Relaxed structures from a DFT study of the Σ9 (552)/(-1-12)[1-10] asymmetric tilt grain boundary in bcc Nb

They can include metastable forms and reference structures, such as a clean host or a free molecule. Learned potentials proposed many of the starting structures, and made any amorphous part.

One form of the boundary (Nb63), relaxed in r2SCAN:
63
Lattice="4.6718 0 0 0 8.5826 -0.0038 -2.3359 -4.6435 28.5744" pbc="T T T"
Nb 1.168 7.792 0.201
Nb 3.504 6.202 0.662
Nb 1.168 4.609 1.149
Nb 3.504 3.038 1.564
Nb 1.168 1.447 2.033
Nb 3.504 -0.146 2.493
Nb 1.168 6.87 2.855
Nb 3.504 5.251 3.355
Nb 1.168 3.645 3.847
Nb 3.504 2.113 4.23
Nb 1.168 0.505 4.743
Nb 3.504 7.465 5.238
Nb 1.168 5.941 5.392
Nb 3.504 4.412 6.149
Nb 3.504 1.269 6.696
Nb 1.168 2.865 6.801
Nb 1.168 -0.152 7.536
Nb 1.168 5.573 7.885
Nb 3.504 -1.304 8.686
Nb 3.504 4.368 8.915
Nb 3.504 1.602 9.142
Nb 1.168 3.426 10.162
Nb 1.168 0.558 10.297
Nb 1.168 6.365 10.309
Nb 3.504 -0.401 11.566
Nb 3.504 2.516 11.644
Nb 3.504 5.329 11.584
Nb 1.168 1.509 12.936
Nb 1.168 4.369 12.919
Nb 1.168 -1.368 12.972
Nb 3.504 0.539 14.265
Nb -1.168 3.387 14.307
Nb -1.168 6.255 14.282
Nb 1.168 2.417 15.636
Nb 1.168 5.294 15.601
Nb 1.168 -0.442 15.653
Nb -1.168 1.411 16.928
Nb -1.168 -1.403 16.988
Nb -1.168 4.328 17.006
Nb 1.168 -2.439 18.264
Nb 1.168 3.369 18.276
Nb 1.168 0.5 18.41
Nb -1.168 2.325 19.431
Nb -1.168 -0.441 19.657
Nb -1.168 5.231 19.886
Nb 1.168 -1.646 20.688
Nb 1.168 4.078 21.036
Nb 1.168 1.062 21.771
Nb -1.168 2.657 21.876
Nb -1.168 -0.486 22.423
Nb 1.168 -2.015 23.18
Nb -1.168 -3.539 23.335
Nb 1.168 3.421 23.829
Nb -1.168 1.814 24.342
Nb 1.168 0.281 24.725
Nb -1.168 -1.324 25.217
Nb 1.168 -2.943 25.717
Nb -1.168 4.072 26.079
Nb 1.168 2.48 26.54
Nb -1.168 0.889 27.008
Nb 1.168 -0.683 27.424
Nb -1.168 -2.275 27.91
Nb 1.168 -3.866 28.372

One form of the boundary (Nb126), relaxed in r2SCAN:
126
Lattice="9.3435 0 -0.0014 4.6718 8.5825 0.01 0.005 0.0283 28.613" pbc="T T T"
Nb 10.538 7.817 0.245
Nb 5.813 7.791 0.259
Nb 3.505 6.221 0.724
Nb 8.175 6.207 0.68
Nb 5.821 4.623 1.137
Nb 10.532 4.634 1.116
Nb 8.189 3.028 1.537
Nb 3.494 3.024 1.559
Nb 1.151 1.434 2.007
Nb 5.858 1.447 1.989
Nb 8.174 8.447 2.43
Nb 12.85 8.445 2.505
Nb 5.785 6.875 2.969
Nb 10.568 6.886 2.956
Nb 8.181 5.284 3.358
Nb 3.503 5.299 3.512
Nb 5.844 3.718 3.705
Nb 10.511 3.721 3.705
Nb 3.503 2.122 4.217
Nb 8.181 2.094 4.258
Nb 5.899 0.448 4.741
Nb 1.114 0.447 4.75
Nb 8.178 7.57 4.982
Nb 12.849 7.493 5.547
Nb 5.865 5.977 5.627
Nb 10.493 5.982 5.621
Nb 5.804 2.815 6.122
Nb 10.554 2.818 6.122
Nb 8.18 4.393 6.259
Nb 3.507 4.447 6.454
Nb 3.51 1.302 6.962
Nb 8.178 1.412 7.012
Nb 8.184 6.887 7.409
Nb 1.125 0.092 7.908
Nb 5.892 0.093 7.918
Nb 5.677 5.828 8.293
Nb 10.682 5.83 8.293
Nb 5.846 3.027 8.548
Nb 10.511 3.029 8.544
Nb 12.851 7.709 9.283
Nb 3.504 4.757 9.572
Nb 8.181 4.838 9.605
Nb 3.507 1.93 9.676
Nb 8.179 1.94 9.687
Nb 8.181 7.75 9.71
Nb 1.132 0.974 10.906
Nb 5.883 0.977 10.918
Nb 5.772 6.756 10.898
Nb 10.584 6.76 10.906
Nb 5.851 3.916 11.011
Nb 10.504 3.919 11.016
Nb 3.505 0.027 12.278
Nb 8.178 0.033 12.262
Nb 3.501 2.885 12.313
Nb 8.182 2.91 12.32
Nb 3.501 5.803 12.26
Nb 8.178 5.785 12.28
Nb 5.826 4.807 13.633
Nb 10.526 4.821 13.644
Nb 5.817 7.658 13.583
Nb 10.535 7.676 13.614
Nb 1.155 1.93 13.663
Nb 5.856 1.938 13.673
Nb 8.16 6.709 14.94
Nb 3.481 0.97 14.999
Nb 8.199 0.988 15.03
Nb 3.49 3.825 14.969
Nb 8.19 3.839 14.98
Nb 12.861 6.717 14.95
Nb 1.166 0.03 16.341
Nb 5.839 0.037 16.325
Nb 5.838 2.862 16.333
Nb 5.834 5.737 16.293
Nb 10.515 5.761 16.3
Nb 10.515 2.843 16.353
Nb 3.512 4.727 17.597
Nb 8.165 4.73 17.602
Nb 3.432 1.886 17.707
Nb 8.244 1.89 17.715
Nb 8.133 7.669 17.695
Nb 12.884 7.672 17.707
Nb 5.835 0.896 18.903
Nb 5.837 6.706 18.926
Nb 10.509 6.716 18.937
Nb 5.835 3.808 19.008
Nb 10.512 3.889 19.041
Nb 1.165 0.938 19.33
Nb 3.505 5.618 20.069
Nb 8.17 5.619 20.065
Nb 3.334 2.816 20.32
Nb 8.339 2.818 20.32
Nb 8.124 8.553 20.695
Nb 12.891 8.554 20.705
Nb 5.832 1.76 21.204
Nb 5.838 7.234 21.601
Nb 10.506 7.344 21.651
Nb 10.509 4.199 22.158
Nb 5.836 4.253 22.354
Nb 3.462 5.828 22.491
Nb 8.212 5.832 22.491
Nb 3.523 2.664 22.992
Nb 8.151 2.669 22.986
Nb 1.167 1.153 23.066
Nb 5.838 1.076 23.631
Nb 8.117 8.198 23.872
Nb 12.902 8.2 23.863
Nb 10.513 6.524 24.396
Nb 5.835 6.552 24.355
Nb 3.505 4.925 24.908
Nb 8.172 4.929 24.908
Nb 10.513 3.348 25.101
Nb 5.835 3.362 25.255
Nb 8.231 1.772 25.644
Nb 3.448 1.76 25.657
Nb 1.166 0.201 26.108
Nb 5.842 0.199 26.183
Nb 8.158 7.199 26.624
Nb 12.865 7.212 26.606
Nb 5.827 5.619 27.076
Nb 10.522 5.623 27.054
Nb 3.484 4.013 27.497
Nb 8.195 4.023 27.476
Nb 5.841 2.439 27.933
Nb 10.511 2.425 27.889
Nb 3.478 0.83 28.368
Nb 8.203 0.856 28.354

One form of the boundary (Nb124), relaxed in r2SCAN:
124
Lattice="9.3435 0 0.0058 4.6718 8.5826 -0.0021 -2.348 -3.1284 28.1575" pbc="T T T"
Nb 5.855 7.806 0.227
Nb 10.496 7.789 0.186
Nb 3.481 6.192 0.635
Nb 8.194 6.194 0.656
Nb 5.822 4.626 1.122
Nb 10.529 4.604 1.136
Nb 8.176 3.044 1.53
Nb 3.503 3.039 1.603
Nb 5.787 1.474 2.039
Nb 1.222 1.469 2.065
Nb 8.166 -0.126 2.46
Nb 3.509 -0.107 2.604
Nb 5.835 6.906 2.8
Nb 10.513 6.894 2.811
Nb 8.175 5.31 3.323
Nb 3.501 5.273 3.362
Nb 5.783 3.641 3.856
Nb 10.566 3.635 3.869
Nb 8.17 2.181 4.075
Nb 3.504 2.1 4.632
Nb 1.143 0.589 4.715
Nb 5.862 0.592 4.709
Nb 5.875 6.014 5.228
Nb 10.477 6.015 5.234
Nb 12.846 7.585 5.363
Nb 8.177 7.642 5.548
Nb 8.176 4.497 6.072
Nb 3.504 4.596 6.123
Nb 8.176 1.503 6.504
Nb 5.791 3.271 7.012
Nb 10.562 3.27 7.017
Nb 1.325 0.419 7.387
Nb 5.686 0.417 7.382
Nb 5.838 6.202 7.653
Nb 10.516 6.197 7.657
Nb 3.507 2.293 8.382
Nb 3.507 -0.649 8.658
Nb 8.176 -0.566 8.691
Nb 8.177 2.34 8.813
Nb 3.506 5.11 8.796
Nb 8.176 5.105 8.789
Nb 1.242 1.347 10.003
Nb 5.77 1.347 10.002
Nb 5.8 4.144 10.009
Nb 10.554 4.145 10.01
Nb 5.834 7.093 10.11
Nb 10.521 7.094 10.113
Nb 3.506 0.394 11.352
Nb 8.178 0.364 11.365
Nb 3.506 3.205 11.39
Nb 8.177 3.194 11.395
Nb 3.506 6.076 11.418
Nb 8.177 6.058 11.416
Nb 1.19 -0.604 12.747
Nb 5.823 -0.604 12.746
Nb 1.193 2.253 12.702
Nb 5.819 2.255 12.703
Nb 5.833 5.1 12.748
Nb 10.523 5.099 12.747
Nb 8.178 1.273 14.016
Nb 3.506 1.308 14.06
Nb 8.178 4.13 14.098
Nb 3.506 4.165 14.141
Nb 3.506 7.01 14.076
Nb 8.178 7.01 14.076
Nb 1.161 0.338 15.41
Nb 5.852 0.338 15.409
Nb 5.862 6.042 15.411
Nb 10.495 6.042 15.41
Nb 5.865 3.183 15.454
Nb 10.492 3.185 15.455
Nb 3.507 -0.62 16.741
Nb 8.179 -0.639 16.739
Nb 3.507 2.243 16.762
Nb 8.178 2.232 16.767
Nb 8.179 5.044 16.805
Nb 3.507 5.074 16.793
Nb 1.163 -1.656 18.044
Nb 5.851 -1.655 18.047
Nb 1.131 1.293 18.147
Nb 5.884 1.294 18.148
Nb 5.915 4.091 18.155
Nb 10.443 4.091 18.154
Nb 3.508 3.097 19.344
Nb 3.509 0.333 19.368
Nb 8.178 0.328 19.361
Nb 3.509 6.004 19.466
Nb 8.178 6.087 19.499
Nb 8.178 3.144 19.775
Nb 1.168 -0.759 20.5
Nb 5.847 -0.764 20.504
Nb 5.999 5.02 20.775
Nb 10.36 5.018 20.77
Nb 1.123 2.168 21.14
Nb 5.894 2.167 21.145
Nb 3.509 3.935 21.653
Nb 8.18 0.842 22.035
Nb 3.509 0.941 22.085
Nb 3.508 -2.204 22.609
Nb -1.161 -2.147 22.794
Nb 1.208 -0.578 22.923
Nb 5.81 -0.576 22.93
Nb 5.823 4.846 23.448
Nb 10.541 4.849 23.442
Nb 8.18 3.338 23.525
Nb 3.515 3.257 24.082
Nb 1.119 1.803 24.288
Nb 5.902 1.797 24.301
Nb 3.509 0.128 24.834
Nb 8.184 0.164 24.795
Nb 1.172 -1.456 25.346
Nb 5.849 -1.468 25.357
Nb 8.175 5.545 25.553
Nb 3.519 5.563 25.698
Nb 5.897 3.963 26.118
Nb 10.462 3.968 26.092
Nb 3.509 2.394 26.627
Nb 8.182 2.399 26.554
Nb 1.155 0.834 27.021
Nb 5.863 0.812 27.036
Nb 3.491 -0.756 27.501
Nb 8.204 -0.755 27.522
Nb 5.83 -2.369 27.93
Nb 1.189 -2.351 27.971

One form of the boundary (Nb120), relaxed in r2SCAN:
120
Lattice="9.3435 0 0.0114 0 8.5826 0.005 2.3037 3.4219 27.2916" pbc="T T T"
Nb 0 4.291 0
Nb 2.305 2.716 0.468
Nb 7.039 2.716 0.469
Nb 4.672 1.14 0.896
Nb 9.344 1.118 0.908
Nb 2.303 8.108 1.336
Nb 7.041 8.108 1.336
Nb 4.673 6.505 1.746
Nb 9.344 6.527 1.826
Nb 2.313 4.938 2.242
Nb 7.033 4.937 2.244
Nb 4.673 3.383 2.723
Nb 9.344 3.366 2.681
Nb 2.288 1.78 3.173
Nb 7.056 1.779 3.174
Nb 4.673 8.791 3.414
Nb 9.344 8.757 3.647
Nb 2.28 7.175 3.998
Nb 7.068 7.172 4.001
Nb 4.674 5.549 4.448
Nb 9.345 5.591 4.586
Nb 2.29 4.016 5.071
Nb 7.055 4.01 5.079
Nb 4.667 2.528 5.287
Nb 9.346 2.473 5.266
Nb 4.678 7.998 5.801
Nb 2.274 0.981 5.993
Nb 7.073 0.981 5.991
Nb 2.374 6.419 6.6
Nb 6.974 6.419 6.612
Nb 9.345 7.926 6.678
Nb 4.677 4.804 7.437
Nb 9.339 4.944 7.382
Nb 4.682 1.838 7.753
Nb 9.339 2.105 7.768
Nb 4.672 7.522 8.201
Nb 2.343 3.661 8.595
Nb 7.001 3.666 8.632
Nb 2.276 9.324 8.849
Nb 7.07 9.319 8.859
Nb 2.194 6.482 9.131
Nb 7.143 6.479 9.154
Nb 9.343 8.447 10.146
Nb 9.345 2.746 10.25
Nb 4.673 2.744 10.262
Nb 9.344 5.508 10.297
Nb 4.665 5.502 10.357
Nb 4.673 8.506 10.47
Nb 2.299 1.732 11.575
Nb 7.046 1.73 11.603
Nb 2.33 4.566 11.584
Nb 7.013 4.574 11.608
Nb 2.285 7.487 11.668
Nb 7.057 7.489 11.695
Nb 4.656 3.626 12.939
Nb 9.364 3.63 12.946
Nb 4.656 6.474 12.991
Nb 9.358 6.507 12.975
Nb 4.662 9.369 13.004
Nb 9.355 9.363 12.979
Nb 2.326 2.657 14.307
Nb 7.018 2.652 14.283
Nb 2.322 5.514 14.312
Nb 7.024 5.546 14.296
Nb 2.316 8.39 14.341
Nb 7.025 8.394 14.348
Nb 4.624 4.531 15.591
Nb 9.396 4.533 15.618
Nb 4.667 7.446 15.679
Nb 9.351 7.454 15.703
Nb 4.634 10.29 15.684
Nb 9.381 10.289 15.712
Nb 7.007 3.515 16.817
Nb 7.015 6.518 16.93
Nb 2.336 6.512 16.989
Nb 2.335 9.274 17.037
Nb 7.008 9.276 17.025
Nb 2.337 3.573 17.141
Nb 4.538 5.542 18.133
Nb 9.487 5.538 18.156
Nb 4.611 2.702 18.427
Nb 9.405 2.696 18.437
Nb 4.68 8.354 18.655
Nb 9.337 8.359 18.692
Nb 7.009 4.499 19.086
Nb 2.342 9.915 19.519
Nb 6.999 10.182 19.533
Nb 7.003 7.216 19.85
Nb 2.342 7.076 19.905
Nb 2.336 4.094 20.608
Nb 4.706 5.601 20.675
Nb 9.306 5.601 20.686
Nb 4.608 11.039 21.296
Nb 9.406 11.039 21.294
Nb 7.002 4.022 21.486
Nb 2.334 9.547 22.021
Nb 7.013 9.492 22
Nb 4.625 8.011 22.208
Nb 9.39 8.004 22.216
Nb 2.335 6.429 22.701
Nb 7.007 6.471 22.839
Nb 4.613 4.848 23.286
Nb 9.4 4.845 23.288
Nb 2.337 3.264 23.64
Nb 7.008 3.229 23.873
Nb 4.624 10.241 24.113
Nb 9.393 10.241 24.113
Nb 7.007 8.637 24.564
Nb 2.337 8.654 24.606
Nb 4.647 7.083 25.042
Nb 9.368 7.082 25.044
Nb 2.337 5.493 25.46
Nb 7.007 5.516 25.541
Nb 4.639 3.912 25.951
Nb 9.378 3.912 25.951
Nb 2.336 10.902 26.378
Nb 7.009 10.88 26.39
Nb 4.642 9.304 26.818
Nb 9.375 9.305 26.818
Nb 6.975 7.713 27.292
